Relaxed surfaces of TiReB (Cmcm)

Miller indices refer to the conventional cell with roughly a = 3.2 Å, b = 14.4 Å, c = 3.1 Å. A slab's termination, or an adsorbate's site, needn't be the most stable one. Unless it was free, the lattice is the bulk crystal's, which may come from another functional.

A (111) slab (8 B, 8 Re and 8 Ti atoms), relaxed in RPBE:
24
Lattice="4.4605 0 0 -1.1599 7.3345 0 0 0 22.2564" pbc="T T F"
B 4.021 0.192 7.443
Ti 1.775 0.84 7.476
Re 4.029 2.461 7.842
Re 1.807 3.817 8.04
Ti -0.457 5.527 8.119
B 1.797 6.271 8.179
B 0.714 7.057 9.533
Ti 4.096 0.461 9.691
Re 1.876 2.085 9.91
Re -0.354 3.566 10.145
Ti 1.877 5.189 10.353
B -0.358 5.919 10.476
B 3.036 6.719 11.78
Ti 1.961 0.114 11.904
Re -0.269 1.737 12.112
Re 1.962 3.219 12.347
Ti -0.259 4.842 12.566
B 1.963 5.581 12.724
B 0.881 6.367 14.077
Ti 3.134 7.111 14.137
Re 2.031 1.486 14.216
Re -0.191 2.842 14.415
Ti 2.063 4.463 14.781
B -0.184 5.111 14.813

A (111) slab with CO added as an adsorbate (16 B, 1 C, 1 O, 16 Re and 16 Ti atoms), relaxed in RPBE with the first 24 atoms held:
50
Lattice="3.3007 7.3345 0 -8.921 0 0 0 0 22.2564" pbc="T T F"
B -4.9 0.192 6.193
B -0.44 0.192 6.193
Ti -7.146 0.84 6.226
Ti -2.686 0.84 6.226
Re -4.892 2.461 6.592
Re -0.432 2.461 6.592
Re -7.114 3.817 6.79
Re -2.654 3.817 6.79
Ti -4.917 5.527 6.869
Ti -0.457 5.527 6.869
B -2.664 6.271 6.929
B 1.797 6.271 6.929
B -3.746 7.057 8.283
B 0.714 7.057 8.283
Ti -4.825 0.461 8.441
Ti -0.364 0.461 8.441
Re -7.046 2.085 8.66
Re -2.585 2.085 8.66
Re -4.815 3.566 8.895
Re -0.354 3.566 8.895
Ti -2.584 5.189 9.103
Ti 1.877 5.189 9.103
B -4.819 5.919 9.226
B -0.358 5.919 9.226
B -5.887 6.723 10.535
B -1.424 6.724 10.535
Ti -6.963 0.121 10.647
Ti -2.501 0.108 10.645
Re -4.716 1.74 10.864
Re -0.29 1.742 10.871
Re -6.958 3.221 11.089
Re -2.503 3.248 11.056
Ti -4.724 4.843 11.325
Ti -0.263 4.838 11.318
B -2.499 5.594 11.474
B 1.964 5.585 11.477
B -3.575 6.376 12.825
B 0.883 6.357 12.813
Ti -1.317 7.109 12.889
Ti 3.135 7.107 12.898
Re -6.885 1.496 12.972
Re -2.41 1.461 13.058
Re -4.691 2.866 13.15
Re -0.15 2.853 13.166
Ti -2.401 4.46 13.51
Ti -6.855 4.471 13.552
B -4.644 5.124 13.562
B -0.176 5.107 13.553
C -2.568 1.197 14.992
O -2.644 1.044 16.151

A (111) slab with CO added as an adsorbate (16 B, 1 C, 1 O, 16 Re and 16 Ti atoms), relaxed in RPBE with the first 24 atoms held:
50
Lattice="3.3007 7.3345 0 -8.921 0 0 0 0 22.2564" pbc="T T F"
B -4.9 0.192 6.193
B -0.44 0.192 6.193
Ti -7.146 0.84 6.226
Ti -2.686 0.84 6.226
Re -4.892 2.461 6.592
Re -0.432 2.461 6.592
Re -7.114 3.817 6.79
Re -2.654 3.817 6.79
Ti -4.917 5.527 6.869
Ti -0.457 5.527 6.869
B -2.664 6.271 6.929
B 1.797 6.271 6.929
B -3.746 7.057 8.283
B 0.714 7.057 8.283
Ti -4.825 0.461 8.441
Ti -0.364 0.461 8.441
Re -7.046 2.085 8.66
Re -2.585 2.085 8.66
Re -4.815 3.566 8.895
Re -0.354 3.566 8.895
Ti -2.584 5.189 9.103
Ti 1.877 5.189 9.103
B -4.819 5.919 9.226
B -0.358 5.919 9.226
B -5.886 6.715 10.53
B -1.423 6.71 10.53
Ti -6.956 0.111 10.661
Ti -2.505 0.11 10.658
Re -0.27 1.736 10.831
Re -4.733 1.737 10.857
Re -6.979 3.213 11.104
Re -2.485 3.213 11.096
Ti -4.721 4.838 11.312
Ti -0.261 4.832 11.31
B -2.496 5.569 11.476
B 1.961 5.574 11.474
B -3.58 6.366 12.824
B 0.886 6.369 12.823
Re -2.466 1.475 12.948
Ti -1.33 7.102 12.895
Ti 3.133 7.12 12.861
Re -6.855 1.469 12.958
Re -4.652 2.837 13.164
Re -0.188 2.838 13.294
Ti -6.86 4.467 13.539
B -0.198 5.156 13.546
Ti -2.4 4.472 13.551
B -4.648 5.116 13.557
C -0.284 2.542 15.228
O -0.329 2.357 16.385
